Relaxed structures from a DFT study of interstitial Ir at the 1/2⟨110⟩ edge dislocation in Ir (Fm-3m)

They can include metastable forms and reference structures, such as a clean host or a free molecule. Learned potentials proposed many of the starting structures, and made any amorphous part.

The defect in the perfect supercell (Ir289), relaxed in PBEsol with the first 48 atoms held:
289
Lattice="21.6691 0 0 10.8345 19.9043 0 0 0 9.383" pbc="T T T"
Ir 10.835 6.635 0
Ir 13.543 6.635 0
Ir 21.669 13.27 0
Ir 24.378 13.27 0
Ir 12.189 2.212 0.782
Ir 9.48 8.846 0.782
Ir 12.189 8.846 0.782
Ir 14.898 8.846 0.782
Ir 23.023 15.481 0.782
Ir 18.96 11.058 1.564
Ir 21.669 11.058 1.564
Ir 24.378 11.058 1.564
Ir 27.086 11.058 1.564
Ir 12.189 6.635 2.346
Ir 23.023 13.27 2.346
Ir 8.126 8.846 3.128
Ir 10.835 8.846 3.128
Ir 13.543 8.846 3.128
Ir 16.252 8.846 3.128
Ir 12.189 4.423 3.91
Ir 20.315 11.058 3.91
Ir 23.023 11.058 3.91
Ir 25.732 11.058 3.91
Ir 23.023 17.693 3.91
Ir 10.835 6.635 4.692
Ir 13.543 6.635 4.692
Ir 21.669 13.27 4.692
Ir 24.378 13.27 4.692
Ir 12.189 2.212 5.473
Ir 9.48 8.846 5.473
Ir 12.189 8.846 5.473
Ir 14.898 8.846 5.473
Ir 23.023 15.481 5.473
Ir 18.96 11.058 6.255
Ir 21.669 11.058 6.255
Ir 24.378 11.058 6.255
Ir 27.086 11.058 6.255
Ir 12.189 6.635 7.037
Ir 23.023 13.27 7.037
Ir 8.126 8.846 7.819
Ir 10.835 8.846 7.819
Ir 13.543 8.846 7.819
Ir 16.252 8.846 7.819
Ir 12.189 4.423 8.601
Ir 20.315 11.058 8.601
Ir 23.023 11.058 8.601
Ir 25.732 11.058 8.601
Ir 23.023 17.693 8.601
Ir 0.004 0.003 0.042
Ir 13.535 -0.001 0.001
Ir 16.222 0.003 0
Ir 18.897 0.009 0.006
Ir 5.42 6.641 0.001
Ir 8.128 6.636 0.002
Ir 16.244 6.641 0.001
Ir 10.83 13.24 0
Ir 13.55 13.247 0.004
Ir 16.258 13.263 0.004
Ir 22.861 2.455 0.629
Ir 4.082 2.226 0.78
Ir 6.78 2.211 0.792
Ir 9.482 2.216 0.782
Ir 14.877 2.218 0.782
Ir 17.567 2.226 0.779
Ir 20.262 2.247 0.777
Ir 6.773 8.846 0.782
Ir 17.606 8.847 0.78
Ir 20.311 8.856 0.78
Ir 23.023 8.856 0.78
Ir 25.734 8.853 0.779
Ir 9.42 15.39 0.763
Ir 12.204 15.428 0.766
Ir 14.914 15.458 0.782
Ir 17.623 15.465 0.781
Ir 20.324 15.475 0.78
Ir 25.727 15.478 0.778
Ir 28.423 15.469 0.774
Ir 10.764 17.464 1.364
Ir 2.704 4.45 1.566
Ir 5.42 4.428 1.565
Ir 8.131 4.426 1.568
Ir 10.834 4.425 1.565
Ir 13.536 4.428 1.565
Ir 16.237 4.431 1.564
Ir 18.935 4.449 1.561
Ir 21.635 4.485 1.567
Ir 8.12 11.049 1.564
Ir 10.834 11.048 1.567
Ir 13.549 11.048 1.567
Ir 16.259 11.045 1.563
Ir 13.544 17.694 1.571
Ir 16.301 17.652 1.562
Ir 18.987 17.681 1.56
Ir 21.679 17.69 1.562
Ir 24.372 17.689 1.563
Ir 27.064 17.687 1.558
Ir 29.775 17.686 1.552
Ir 2.105 0.663 1.89
Ir 6.876 0.005 2.328
Ir 12.189 0 2.346
Ir 14.859 0.003 2.344
Ir 20.052 0.112 2.289
Ir 6.774 6.636 2.345
Ir 9.483 6.637 2.348
Ir 14.892 6.638 2.347
Ir 17.597 6.645 2.347
Ir 4.071 6.66 2.345
Ir 20.301 6.655 2.345
Ir 23.018 6.657 2.345
Ir 9.472 13.244 2.346
Ir 12.194 13.247 2.347
Ir 14.911 13.249 2.347
Ir 17.615 13.259 2.345
Ir 20.32 13.266 2.345
Ir 25.73 13.268 2.344
Ir 28.438 13.268 2.347
Ir 20.353 19.901 2.347
Ir 15.16 19.792 2.403
Ir 28.337 19.899 2.363
Ir 11.439 19.242 2.801
Ir 5.437 2.218 3.139
Ir 8.148 2.217 3.134
Ir 10.84 2.216 3.128
Ir 13.533 2.215 3.129
Ir 16.225 2.224 3.132
Ir 21.668 2.21 3.12
Ir 18.912 2.252 3.129
Ir 5.423 8.855 3.127
Ir 18.953 8.859 3.128
Ir 21.663 8.856 3.124
Ir 24.378 8.856 3.125
Ir 13.577 15.419 3.125
Ir 10.839 15.454 3.126
Ir 16.277 15.455 3.131
Ir 18.975 15.473 3.128
Ir 21.676 15.477 3.127
Ir 24.378 15.48 3.127
Ir 27.081 15.478 3.123
Ir 29.792 15.476 3.126
Ir 2.779 2.44 3.328
Ir 6.789 4.436 3.917
Ir 9.485 4.427 3.914
Ir 14.888 4.429 3.911
Ir 17.589 4.439 3.911
Ir 20.298 4.446 3.91
Ir 4.123 4.514 3.929
Ir 23.008 4.476 3.925
Ir 12.189 11.048 3.912
Ir 14.902 11.049 3.911
Ir 6.77 11.058 3.909
Ir 9.478 11.051 3.912
Ir 17.606 11.057 3.912
Ir 14.95 17.657 3.914
Ir 17.645 17.678 3.913
Ir 20.335 17.687 3.91
Ir 25.73 17.689 3.91
Ir 28.433 17.693 3.9
Ir 31.13 17.679 3.912
Ir 12.35 17.45 4.063
Ir 13.539 19.901 4.65
Ir 10.842 0.001 4.69
Ir 13.536 0 4.694
Ir 16.221 0.003 4.694
Ir 18.928 0.015 4.713
Ir 8.133 6.64 4.695
Ir 16.243 6.645 4.695
Ir 18.954 6.641 4.688
Ir 5.438 6.67 4.704
Ir 21.662 6.657 4.688
Ir 24.383 6.664 4.692
Ir 10.832 13.243 4.697
Ir 13.551 13.241 4.699
Ir 8.123 13.264 4.691
Ir 16.261 13.257 4.696
Ir 18.968 13.263 4.691
Ir 27.085 13.269 4.689
Ir 16.315 19.895 4.686
Ir 18.99 19.901 4.692
Ir 21.573 0.126 4.942
Ir 1.346 2.248 5.5
Ir 4.096 2.233 5.503
Ir 6.787 2.216 5.487
Ir 9.487 2.215 5.476
Ir 14.887 2.216 5.477
Ir 17.582 2.228 5.477
Ir 20.271 2.262 5.488
Ir 17.606 8.846 5.472
Ir 6.781 8.858 5.478
Ir 20.308 8.862 5.472
Ir 23.021 8.866 5.463
Ir 25.736 8.857 5.472
Ir 12.18 15.383 5.529
Ir 9.478 15.473 5.469
Ir 14.916 15.453 5.481
Ir 17.621 15.466 5.475
Ir 20.322 15.477 5.474
Ir 25.731 15.479 5.471
Ir 28.434 15.477 5.469
Ir 10.839 17.679 6.246
Ir 29.788 17.69 6.245
Ir 5.431 4.438 6.268
Ir 8.134 4.427 6.261
Ir 10.836 4.425 6.257
Ir 13.539 4.426 6.256
Ir 16.241 4.433 6.256
Ir 18.943 4.446 6.258
Ir 2.718 4.458 6.254
Ir 21.653 4.46 6.255
Ir 10.833 11.045 6.259
Ir 13.545 11.045 6.26
Ir 8.125 11.055 6.256
Ir 16.254 11.051 6.258
Ir 13.582 17.668 6.282
Ir 16.285 17.672 6.255
Ir 18.98 17.686 6.253
Ir 21.677 17.692 6.256
Ir 24.377 17.692 6.254
Ir 27.081 17.692 6.251
Ir 1.354 0 7.037
Ir 4.127 0.006 6.959
Ir 9.49 -0.001 7.037
Ir 12.189 0 7.037
Ir 14.887 0.001 7.037
Ir 17.578 0.005 7.046
Ir 4.072 6.649 7.042
Ir 6.778 6.64 7.04
Ir 9.483 6.636 7.04
Ir 14.893 6.638 7.038
Ir 17.594 6.649 7.04
Ir 20.305 6.657 7.03
Ir 23.022 6.679 7.016
Ir 14.907 13.247 7.045
Ir 9.471 13.255 7.033
Ir 17.618 13.255 7.035
Ir 20.32 13.267 7.037
Ir 25.73 13.268 7.035
Ir 28.434 13.264 7.034
Ir 17.635 19.899 7.028
Ir 12.19 13.225 7.059
Ir 31.085 19.898 7.116
Ir 2.704 2.225 7.829
Ir 5.424 2.214 7.83
Ir 8.132 2.212 7.823
Ir 10.836 2.213 7.82
Ir 13.535 2.212 7.818
Ir 16.232 2.218 7.822
Ir 18.927 2.232 7.819
Ir 21.63 2.236 7.792
Ir 5.418 8.849 7.818
Ir 18.958 8.853 7.817
Ir 21.667 8.859 7.815
Ir 24.379 8.859 7.816
Ir 10.825 15.446 7.82
Ir 13.559 15.444 7.82
Ir 16.27 15.458 7.817
Ir 18.971 15.472 7.819
Ir 21.673 15.479 7.818
Ir 24.376 15.479 7.818
Ir 27.079 15.478 7.814
Ir 29.781 15.466 7.806
Ir 23.033 4.521 8.546
Ir 4.065 4.431 8.605
Ir 6.778 4.427 8.606
Ir 9.481 4.425 8.604
Ir 14.89 4.428 8.601
Ir 17.591 4.438 8.6
Ir 20.296 4.451 8.594
Ir 6.762 11.046 8.597
Ir 9.477 11.047 8.602
Ir 12.191 11.038 8.611
Ir 14.904 11.042 8.602
Ir 17.607 11.058 8.602
Ir 14.941 17.642 8.587
Ir 12.197 17.657 8.575
Ir 17.63 17.677 8.598
Ir 20.325 17.689 8.598
Ir 25.725 17.689 8.599
Ir 28.425 17.688 8.587
Ir 31.116 17.671 8.572
Ir 13.639 19.778 9.132
Ir 10.842 0 9.381
Ir 18.951 6.647 9.379
Ir 21.661 6.663 9.376
Ir 24.38 6.661 9.378
Ir 8.105 13.234 9.37
Ir 18.969 13.259 9.38
Ir 27.079 13.264 9.38
Ir 16.284 19.889 9.362
Ir 18.991 19.901 9.38
